Relaxed structures from a DFT study of Ge on Ga's site at the threading screw (c-type) dislocation in GaN (P63mc)

They can include metastable forms and reference structures, such as a clean host or a free molecule. Learned potentials proposed many of the starting structures, and made any amorphous part.

The defect in the dipole's cell (Ga335GeN336, charge +1), relaxed in r2SCAN:
672
Lattice="17.5781 -19.2567 2.5678 20.6375 19.2567 -2.5087 0 0 10.3674" pbc="T T T"
N 15.378 13.301 -1.4
N 16.966 10.534 -1.344
N 23.314 10.56 -1.304
N 24.894 13.329 -1.294
N 20.14 10.551 -1.246
N 18.545 13.313 -1.195
N 21.72 13.323 -1.165
N 20.112 16.085 -0.954
N 23.289 16.094 -0.995
Ga 13.75 8.695 -0.922
Ga 26.521 8.73 -0.882
Ga 15.346 11.449 -0.807
Ga 15.344 5.947 -0.662
Ga 24.924 5.985 -0.669
Ga 16.941 8.7 -0.688
Ga 23.33 8.727 -0.665
Ga 24.924 11.478 -0.732
Ga 20.135 8.716 -0.6
Ga 18.536 11.457 -0.624
Ga 21.731 11.469 -0.6
Ga 16.934 14.206 -0.581
Ga 18.541 5.962 -0.511
Ga 21.733 5.977 -0.51
Ga 20.127 14.212 -0.466
Ga 23.32 14.222 -0.513
N 4.246 3.24 -0.254
Ga 16.953 3.212 -0.329
Ga 20.144 3.224 -0.277
Ga 23.326 3.243 -0.339
Ga 18.516 16.956 -0.249
Ga 21.703 16.965 -0.23
Ga 12.196 0.461 0.016
Ga 15.384 0.467 -0.011
Ga 18.567 0.47 0.004
Ga 21.737 0.483 0.016
Ga 24.879 0.513 -0.005
N 32.815 3.238 0.023
N 7.494 3.229 0.055
N 9.262 0.387 0.231
Ga 2.631 2.288 0.229
Ga 5.827 2.286 0.349
Ga 23.378 -2.267 0.385
Ga 34.458 2.253 0.394
N 28.252 -3.164 0.48
Ga 13.824 -2.282 0.479
N 9.052 5.949 0.497
N 31.231 5.974 0.497
Ga 26.558 -2.249 0.625
N 29.551 3.254 0.682
N 10.62 8.703 0.69
N 29.655 8.735 0.745
Ga 24.977 -5.023 0.783
N 8.945 -3.144 0.773
N 10.739 3.212 0.803
N 7.428 -5.925 0.919
Ga 12.243 -5.02 0.907
Ga 10.632 -2.242 0.935
Ga 9.05 2.384 0.868
Ga 31.271 2.539 0.85
Ga 7.394 5.03 0.868
Ga 32.896 5.073 0.876
N 28.049 5.984 0.942
N 12.222 5.943 0.967
N 13.793 8.695 1.033
Ga 10.65 -7.766 1.144
Ga 26.568 -7.788 1.077
N 31.376 -3.164 1.14
Ga 8.986 7.776 1.145
N 26.481 8.738 1.073
N 15.391 11.44 1.146
Ga 28.151 -5.006 1.184
N 24.897 11.499 1.223
N 5.811 -3.163 1.312
Ga 29.689 5.081 1.344
N 15.373 5.919 1.294
N 24.903 5.955 1.286
N 16.965 8.686 1.266
N 23.314 8.721 1.288
N 18.553 11.463 1.329
Ga 29.739 -7.796 1.441
Ga 9.062 -4.981 1.362
N 13.801 3.136 1.434
N 26.499 3.175 1.355
Ga 10.583 5.022 1.386
N 18.553 5.932 1.444
N 21.731 5.946 1.444
N 20.139 8.705 1.354
N 21.725 11.48 1.353
N 16.976 14.223 1.372
N 23.307 14.254 1.441
Ga 7.477 -7.767 1.5
N 34.515 -3.168 1.508
Ga 29.74 -2.214 1.543
Ga 12.164 7.783 1.531
N 20.137 14.236 1.487
N 16.973 3.164 1.628
N 23.335 3.183 1.618
Ga 28.108 7.823 1.556
Ga 13.757 10.531 1.64
Ga 31.328 -5.042 1.677
N 7.16 -0.37 1.659
N 28.267 0.371 1.698
N 20.155 3.178 1.679
Ga 26.52 10.574 1.719
N 18.547 16.995 1.704
N 21.711 17.003 1.724
Ga 5.875 -5.029 1.782
N 1.016 -0.408 1.849
N 4.16 -0.39 1.802
N 32.855 -0.362 1.845
Ga 26.523 5.062 1.831
Ga 15.347 7.779 1.834
Ga 15.371 13.251 1.832
Ga 7.395 -2.252 1.885
N 36.056 -0.408 1.913
N 15.414 0.394 1.945
Ga 28.117 2.304 1.882
Ga 13.751 5.025 1.863
Ga 24.928 7.814 1.853
Ga 16.951 10.523 1.886
Ga 23.333 10.561 1.926
Ga 24.927 13.321 1.934
N 29.56 -0.27 2.026
N 12.25 0.289 1.972
N 18.59 0.418 1.96
N 21.776 0.425 1.973
N 24.98 0.414 1.958
Ga 12.229 2.218 2.05
Ga 18.544 7.789 1.994
Ga 21.737 7.805 2.001
Ga 20.14 10.545 1.984
Ga 18.545 13.283 2.033
Ga 32.903 -2.291 2.14
Ga 16.949 5.04 2.094
Ga 23.334 5.061 2.089
Ga 21.734 13.302 2.064
N 18.605 -16.024 2.25
Ga 4.247 -2.279 2.183
N 2.617 2.352 2.185
Ga 20.143 5.051 2.162
Ga 23.322 16.058 2.232
N 15.386 -16.033 2.312
N 17.017 -2.337 2.276
N 20.21 -2.326 2.261
N 23.414 -2.323 2.343
Ga 8.803 0.343 2.306
Ga 15.38 2.287 2.314
Ga 24.934 2.315 2.291
N 5.803 2.38 2.298
Ga 20.129 16.04 2.273
N 13.836 -2.361 2.431
Ga 18.562 2.299 2.395
Ga 21.748 2.309 2.398
N 34.436 2.349 2.352
N 17.001 -13.29 2.505
N 20.211 -13.285 2.509
N 18.615 -5.07 2.483
N 21.813 -5.063 2.532
N 18.609 -10.549 2.606
N 17.013 -7.811 2.63
N 20.214 -7.807 2.615
N 15.419 -5.079 2.583
N 26.646 -2.339 2.599
Ga 2.599 0.462 2.585
Ga 5.715 0.474 2.58
N 13.802 -13.278 2.662
N 23.425 -13.29 2.687
N 15.408 -10.547 2.687
N 21.816 -10.547 2.681
N 25.01 -5.051 2.738
Ga 13.844 -0.459 2.75
Ga 17.004 -0.453 2.698
Ga 20.179 -0.446 2.702
Ga 23.365 -0.434 2.732
Ga 34.478 0.443 2.679
Ga 37.653 0.452 2.663
Ga 31.36 0.559 2.669
N 31.236 2.459 2.746
Ga 17.014 -16.977 2.801
N 13.813 -7.814 2.797
N 23.414 -7.801 2.752
Ga 26.564 -0.433 2.76
N 8.964 2.27 2.824
N 7.422 5.06 2.822
N 32.854 5.089 2.828
N 25.017 -10.552 2.912
N 12.202 -10.534 2.917
N 12.232 -5.09 2.86
N 10.678 -2.421 2.895
N 26.603 -7.8 3.032
Ga 18.614 -3.201 2.976
Ga 21.799 -3.192 3.014
Ga 4.202 3.212 2.972
Ga 15.424 -14.227 3.133
Ga 18.61 -14.222 3.06
Ga 21.794 -14.221 3.144
N 10.609 -7.769 3.101
N 28.201 -5.063 3.142
Ga 15.443 -3.209 3.065
Ga 10.716 -0.534 3.103
N 9.032 7.766 3.103
Ga 17.019 -11.47 3.239
Ga 20.203 -11.466 3.238
Ga 17.028 -5.959 3.203
Ga 20.207 -5.953 3.18
Ga 24.994 -3.172 3.189
Ga 15.433 -8.713 3.343
Ga 18.615 -8.712 3.256
Ga 21.797 -8.709 3.32
Ga 23.388 -5.946 3.309
N 9.009 -4.99 3.323
Ga 7.377 3.179 3.267
Ga 32.914 3.224 3.282
N 10.628 4.97 3.348
N 29.629 5.051 3.3
Ga 13.837 -11.453 3.396
Ga 23.385 -11.47 3.399
N 29.786 -7.801 3.397
Ga 13.853 -5.97 3.383
Ga 12.301 -3.238 3.362
Ga 24.974 -8.715 3.534
N 7.432 -7.752 3.458
N 29.923 -2.48 3.48
N 12.205 7.751 3.489
N 28.067 7.803 3.513
Ga 12.241 -8.696 3.574
Ga 26.555 -5.957 3.601
N 31.415 -5.087 3.626
N 13.791 10.526 3.596
Ga 10.653 -11.448 3.694
Ga 10.655 -5.929 3.727
N 5.843 -4.979 3.741
Ga 28.186 -3.24 3.704
Ga 8.98 5.923 3.722
Ga 31.294 5.96 3.724
N 26.487 10.568 3.674
N 7.427 -2.171 3.844
N 27.964 2.251 3.827
N 13.797 4.985 3.821
N 26.466 5.041 3.786
N 15.378 7.762 3.79
N 24.897 7.802 3.807
N 16.966 10.533 3.84
N 15.378 13.299 3.785
Ga 9.063 -8.686 3.906
Ga 28.15 -8.719 3.864
Ga 29.613 3.242 3.929
N 18.554 7.778 3.947
Ga 10.573 8.694 3.918
N 20.14 10.55 3.937
N 23.313 10.562 3.88
N 24.894 13.33 3.89
Ga 29.749 -5.975 4.027
Ga 9.078 -3.162 3.978
N 12.242 2.176 3.994
Ga 10.565 3.136 3.995
N 16.968 5.011 4.048
N 23.307 5.038 4.042
N 21.727 7.793 3.954
Ga 29.702 8.729 3.973
N 18.548 13.308 3.987
N 21.721 13.323 4.019
Ga 7.477 -5.925 4.146
N 32.987 -2.27 4.085
N 4.252 -2.232 4.139
Ga 29.733 -0.696 4.11
N 20.141 5.026 4.115
N 24.875 2.283 4.242
Ga 12.154 5.928 4.194
Ga 28.1 5.989 4.18
N 20.115 16.082 4.229
N 23.29 16.094 4.189
N 15.384 2.246 4.268
N 18.56 2.264 4.349
Ga 13.75 8.694 4.261
Ga 26.517 8.736 4.303
Ga 31.393 -3.31 4.386
N 21.729 2.275 4.351
Ga 15.346 11.447 4.377
Ga 5.895 -3.174 4.537
N 2.642 0.502 4.538
N 5.846 0.536 4.513
Ga 15.344 5.947 4.521
Ga 24.918 5.99 4.515
Ga 16.941 8.7 4.496
Ga 23.328 8.729 4.519
Ga 24.923 11.48 4.452
N 31.31 0.403 4.64
N 34.499 0.485 4.63
N 37.671 0.492 4.617
Ga 26.498 3.256 4.586
Ga 20.135 8.716 4.584
Ga 18.537 11.455 4.56
Ga 21.731 11.469 4.584
Ga 16.938 14.198 4.602
Ga 34.529 -3.237 4.731
N 13.776 -0.508 4.706
N 16.977 -0.491 4.652
N 20.158 -0.483 4.656
N 23.314 -0.479 4.684
N 26.4 -0.477 4.718
Ga 13.742 3.198 4.656
Ga 18.54 5.962 4.673
Ga 21.73 5.979 4.674
Ga 20.128 14.21 4.718
Ga 23.32 14.223 4.671
N 17.002 -16.917 4.758
Ga 23.319 3.245 4.846
N 18.6 -3.226 4.931
Ga 7.505 -0.402 4.898
Ga 28.009 0.499 4.932
N 4.248 3.24 4.93
Ga 16.952 3.212 4.855
Ga 20.14 3.225 4.907
Ga 18.519 16.95 4.934
N 18.604 -14.175 5.014
N 15.393 -3.231 5.021
N 21.805 -3.223 4.97
Ga 4.257 -0.449 5.035
Ga 21.704 16.964 4.954
N 15.404 -14.18 5.088
N 21.801 -14.167 5.097
N 20.213 -5.964 5.135
N 25.015 -3.219 5.149
Ga 1.057 -0.462 5.077
Ga 32.906 -0.513 5.052
Ga 36.089 -0.478 5.139
N 10.463 -0.405 5.084
N 17.006 -11.442 5.193
N 20.209 -11.438 5.191
N 18.61 -8.703 5.209
N 17.006 -5.966 5.157
Ga 12.196 0.462 5.2
Ga 15.383 0.467 5.173
Ga 18.565 0.47 5.187
Ga 21.733 0.483 5.199
Ga 24.871 0.516 5.179
N 7.495 3.229 5.238
N 32.826 3.217 5.225
N 13.807 -11.436 5.35
N 15.406 -8.702 5.297
N 21.816 -8.705 5.274
N 13.796 -5.961 5.34
N 23.419 -5.964 5.265
N 12.166 -3.205 5.325
N 23.411 -11.449 5.353
N 9.262 0.388 5.415
Ga 2.635 2.288 5.412
Ga 15.423 -16.059 5.536
Ga 18.603 -16.05 5.477
N 12.199 -8.698 5.531
N 25.016 -8.719 5.491
Ga 17.006 -2.283 5.505
Ga 20.192 -2.279 5.488
Ga 5.828 2.286 5.533
N 26.617 -5.961 5.561
Ga 23.376 -2.266 5.567
Ga 34.475 2.254 5.581
Ga 17.017 -13.3 5.734
Ga 20.196 -13.295 5.738
N 10.608 -11.458 5.65
N 10.59 -5.932 5.686
Ga 18.61 -5.034 5.713
N 28.239 -3.18 5.665
Ga 13.824 -2.282 5.663
N 9.053 5.949 5.681
N 31.235 5.964 5.68
Ga 18.61 -10.543 5.836
N 28.198 -8.729 5.822
Ga 20.205 -7.788 5.845
Ga 15.426 -5.036 5.813
Ga 21.796 -5.031 5.761
Ga 26.552 -2.247 5.799
Ga 31.268 2.249 5.842
Ga 13.846 -13.287 5.896
Ga 23.378 -13.303 5.914
Ga 15.43 -10.54 5.918
Ga 21.794 -10.544 5.91
N 9.02 -8.696 5.862
Ga 17.021 -7.788 5.861
N 29.592 3.205 5.867
N 10.62 8.702 5.874
N 29.658 8.73 5.929
Ga 13.834 -7.786 6.027
Ga 23.389 -7.789 5.981
N 29.79 -5.957 5.984
Ga 24.975 -5.024 5.966
N 8.945 -3.144 5.957
N 10.739 3.212 5.987
Ga 24.979 -10.557 6.14
Ga 12.242 -10.536 6.146
N 7.428 -5.923 6.103
Ga 12.243 -5.019 6.091
Ga 10.632 -2.242 6.119
Ga 9.051 2.384 6.052
Ga 7.394 5.03 6.052
Ga 32.882 5.03 6.057
N 28.071 5.962 6.134
N 12.222 5.943 6.15
N 13.793 8.695 6.217
Ga 10.65 -7.764 6.328
Ga 26.565 -7.791 6.26
N 31.369 -3.167 6.324
Ga 8.986 7.775 6.329
N 26.488 8.73 6.258
N 15.388 11.441 6.33
Ga 28.144 -5.02 6.363
N 16.964 8.686 6.45
N 24.899 11.496 6.407
Ga 9.062 -4.981 6.546
N 5.811 -3.163 6.496
N 26.504 3.168 6.544
Ga 29.719 5.028 6.523
N 15.373 5.919 6.478
N 24.908 5.952 6.47
N 20.14 8.704 6.538
N 23.316 8.719 6.473
N 18.554 11.46 6.513
N 21.726 11.479 6.537
Ga 29.738 -7.799 6.623
N 13.8 3.136 6.618
Ga 10.583 5.021 6.57
N 18.553 5.932 6.628
N 21.732 5.946 6.628
N 16.978 14.214 6.555
N 23.307 14.253 6.625
Ga 7.476 -7.765 6.684
N 34.523 -3.181 6.687
Ga 29.71 -2.243 6.684
Ga 12.164 7.782 6.715
Ga 28.116 7.809 6.739
N 20.136 14.236 6.672
N 7.16 -0.37 6.843
N 16.973 3.164 6.812
N 23.334 3.183 6.803
Ga 13.756 10.53 6.825
Ga 31.324 -5.047 6.857
N 28.217 0.354 6.913
N 20.154 3.178 6.863
Ga 26.523 10.569 6.902
N 18.542 16.993 6.888
N 21.709 17.003 6.908
Ga 5.875 -5.028 6.966
N 1.022 -0.409 7.033
N 4.162 -0.39 6.985
N 32.913 -0.4 7.012
Ga 28.132 2.296 7.044
Ga 13.751 5.025 7.047
Ga 26.531 5.057 7.011
Ga 15.347 7.779 7.018
Ga 24.931 7.812 7.037
Ga 15.368 13.252 7.015
Ga 7.395 -2.251 7.069
N 36.071 -0.415 7.099
N 15.413 0.394 7.129
N 18.588 0.418 7.143
N 24.965 0.415 7.142
Ga 16.951 10.524 7.07
Ga 23.334 10.56 7.11
Ga 24.928 13.32 7.118
N 12.249 0.289 7.156
N 21.771 0.425 7.156
Ga 12.229 2.218 7.233
Ga 18.544 7.789 7.177
Ga 21.738 7.804 7.185
Ga 20.141 10.544 7.168
Ga 18.546 13.279 7.218
Ga 21.734 13.302 7.248
Ga 32.913 -2.314 7.319
N 29.497 -0.31 7.266
Ga 16.949 5.04 7.278
Ga 20.144 5.051 7.346
Ga 23.336 5.061 7.272
N 18.61 -16.023 7.433
Ga 4.248 -2.278 7.367
N 20.208 -2.326 7.444
N 2.619 2.352 7.369
Ga 23.32 16.058 7.416
N 15.398 -16.029 7.494
N 17.016 -2.337 7.46
N 23.41 -2.323 7.526
Ga 8.803 0.344 7.49
Ga 15.38 2.287 7.498
Ga 24.934 2.316 7.475
N 34.45 2.335 7.541
N 5.804 2.381 7.482
Ga 20.127 16.041 7.457
N 13.836 -2.362 7.615
Ga 18.562 2.299 7.579
Ga 21.748 2.309 7.582
N 17.002 -13.289 7.689
N 20.212 -13.284 7.692
N 18.614 -5.071 7.667
N 21.812 -5.064 7.716
N 18.609 -10.549 7.789
N 17.012 -7.812 7.814
N 20.213 -7.807 7.799
N 15.419 -5.08 7.767
N 26.638 -2.343 7.78
Ga 2.601 0.462 7.769
Ga 5.716 0.475 7.764
Ga 31.422 0.502 7.813
Ga 37.659 0.451 7.847
N 31.253 2.38 7.848
N 13.794 -13.288 7.851
N 23.425 -13.29 7.871
N 15.405 -10.551 7.872
N 21.816 -10.547 7.865
N 23.414 -7.802 7.936
N 25.009 -5.053 7.921
Ga 13.844 -0.459 7.933
Ga 17.003 -0.453 7.881
Ga 20.177 -0.446 7.886
Ga 23.357 -0.435 7.916
Ga 26.54 -0.435 7.93
Ga 34.496 0.431 7.867
Ga 17.021 -16.976 7.985
N 13.813 -7.815 7.981
N 12.231 -5.09 8.043
N 8.965 2.271 8.008
N 7.423 5.06 8.006
N 32.852 5.072 8.012
N 25.017 -10.552 8.096
N 12.201 -10.537 8.102
N 10.677 -2.422 8.079
Ga 18.61 -14.221 8.243
N 26.602 -7.802 8.216
Ga 15.442 -3.209 8.249
Ga 18.613 -3.202 8.16
Ga 21.796 -3.193 8.197
Ga 4.204 3.213 8.156
Ga 15.424 -14.227 8.316
Ga 21.795 -14.221 8.328
N 10.609 -7.77 8.285
N 28.199 -5.07 8.323
Ga 10.716 -0.535 8.287
N 9.033 7.767 8.287
Ga 17.019 -11.47 8.423
Ga 20.203 -11.466 8.422
Ga 18.614 -8.712 8.44
Ga 17.027 -5.96 8.387
Ga 20.206 -5.953 8.364
Ga 24.987 -3.175 8.372
Ga 32.883 3.192 8.413
Ga 15.432 -8.716 8.527
Ga 21.796 -8.709 8.504
Ga 23.387 -5.947 8.492
N 9.009 -4.991 8.507
Ga 12.301 -3.239 8.546
Ga 7.378 3.179 8.451
N 10.628 4.971 8.531
N 29.646 5.012 8.483
Ga 13.832 -11.463 8.579
Ga 23.385 -11.47 8.583
N 7.433 -7.754 8.641
N 29.785 -7.802 8.58
Ga 13.853 -5.971 8.567
Ga 24.973 -8.716 8.718
N 29.903 -2.481 8.659
N 12.205 7.752 8.673
N 28.072 7.791 8.695
Ga 12.24 -8.7 8.758
Ga 26.551 -5.962 8.787
N 31.406 -5.083 8.808
N 13.791 10.528 8.78
Ga 10.654 -11.46 8.877
Ga 10.655 -5.93 8.91
N 5.843 -4.98 8.924
Ga 28.154 -3.258 8.889
Ga 8.98 5.923 8.905
Ga 31.295 5.948 8.902
N 26.489 10.563 8.857
Ga 28.149 -8.72 9.048
N 7.426 -2.171 9.028
N 27.992 2.234 9.01
N 13.797 4.985 9.005
N 26.473 5.032 8.967
N 15.378 7.763 8.974
N 24.9 7.798 8.991
Ga 9.064 -8.69 9.09
Ga 29.671 3.185 9.085
N 18.555 7.778 9.13
N 21.728 7.793 9.138
Ga 10.573 8.695 9.102
Ga 29.747 -5.979 9.214
Ga 9.078 -3.163 9.162
Ge 29.684 -0.723 9.225
N 12.243 2.176 9.178
Ga 10.565 3.136 9.179
N 16.969 5.011 9.232
N 23.311 5.036 9.225
Ga 29.703 8.724 9.155
Ga 7.477 -5.927 9.33
N 32.994 -2.301 9.263
N 4.251 -2.232 9.323
N 20.143 5.026 9.299
N 24.887 2.28 9.426
Ga 12.155 5.929 9.378
Ga 28.111 5.971 9.353
N 15.385 2.246 9.451
N 18.562 2.264 9.533
N 21.734 2.274 9.535
Ga 31.396 -3.313 9.578
Ga 5.894 -3.174 9.721
N 31.232 0.192 9.694
N 2.636 0.501 9.722
N 5.844 0.535 9.697
N 16.979 -0.491 9.836
N 20.162 -0.482 9.84
N 34.454 0.475 9.823
N 37.656 0.49 9.802
Ga 13.743 3.198 9.84
Ga 26.514 3.253 9.766
N 17.006 -16.918 9.942
Ga 34.531 -3.248 9.918
N 13.777 -0.508 9.89
N 23.321 -0.479 9.869
N 26.416 -0.479 9.893
N 18.601 -3.226 10.115
Ga 7.504 -0.402 10.081
Ga 27.984 0.54 10.121
N 18.605 -14.175 10.198
N 15.393 -3.232 10.205
N 21.807 -3.223 10.154
Ga 32.868 -0.547 10.24
Ga 4.254 -0.448 10.219
N 15.406 -14.183 10.272
N 21.802 -14.166 10.281
N 17.006 -5.966 10.341
N 20.213 -5.964 10.319
N 25.019 -3.216 10.333
Ga 1.049 -0.461 10.261
Ga 36.07 -0.478 10.323
N 10.463 -0.406 10.268
N 17.006 -11.443 10.377
N 20.209 -11.438 10.375
N 18.611 -8.703 10.393
N 23.421 -5.963 10.449
N 13.805 -11.442 10.533
N 23.412 -11.448 10.537
N 15.405 -8.704 10.481
N 21.816 -8.704 10.458
N 13.796 -5.962 10.524
N 12.166 -3.205 10.509
Ga 15.425 -16.061 10.721
Ga 18.605 -16.05 10.661
N 12.199 -8.701 10.715
N 25.018 -8.717 10.675
N 26.622 -5.955 10.746
Ga 17.006 -2.284 10.689
Ga 20.193 -2.279 10.672
N 10.609 -11.466 10.834
Ga 17.017 -13.301 10.918
Ga 20.197 -13.295 10.921
N 10.59 -5.934 10.87
Ga 18.611 -5.034 10.897
Ga 21.797 -5.031 10.945
Ga 18.61 -10.543 11.02
N 9.02 -8.699 11.046
N 28.199 -8.728 11.005
Ga 17.02 -7.789 11.044
Ga 20.205 -7.788 11.029
Ga 15.426 -5.036 10.997
Ga 13.841 -13.297 11.071
Ga 23.378 -13.302 11.098
Ga 15.428 -10.543 11.1
Ga 21.795 -10.543 11.094
Ga 13.834 -7.787 11.211
Ga 23.39 -7.789 11.165
N 29.792 -5.954 11.169
Ga 24.98 -10.556 11.324
Ga 12.241 -10.54 11.328
